Relaxed surfaces of NdW2O7 (Cmcm)

Miller indices refer to the conventional cell with roughly a = 16.9 Å, b = 5.4 Å, c = 5.4 Å. A slab's termination, or an adsorbate's site, needn't be the most stable one. Unless it was free, the lattice is the bulk crystal's, which may come from another functional.

A (100) slab (4 Nd, 28 O and 8 W atoms), relaxed in r2SCAN with the first 16 atoms held:
40
Lattice="5.3953 0 0 0 5.4328 0 0 0 31.9233" pbc="T T F"
O 0 2.716 13.268
O 2.698 2.716 13.268
O 0 0 13.662
O 2.698 0 13.662
W 1.349 1.368 13.886
W 4.046 4.065 13.886
O 1.349 1.66 15.547
O 4.046 3.773 15.547
O 4.046 1.056 16.377
O 1.349 4.376 16.377
W 4.046 1.348 18.037
W 1.349 4.084 18.037
O 0 2.716 18.261
O 2.698 2.716 18.261
O 0 0 18.655
O 2.698 0 18.655
O 1.349 1.644 7.752
O 4.046 3.789 7.752
W 1.349 1.37 9.413
W 4.046 4.063 9.413
O 0 0 9.632
O 2.698 0 9.632
O 0 2.716 10.032
O 2.698 2.716 10.032
O 1.349 1.06 11.654
Nd 4.046 1.312 11.655
Nd 1.349 4.121 11.655
O 4.046 4.373 11.654
Nd 1.349 1.405 20.268
O 4.046 1.657 20.269
O 1.349 3.776 20.269
Nd 4.046 4.028 20.268
O 0 0 21.891
O 2.698 0 21.891
O 0 2.716 22.292
O 2.698 2.716 22.292
W 4.046 1.346 22.511
W 1.349 4.087 22.511
O 4.046 1.073 24.171
O 1.349 4.36 24.171
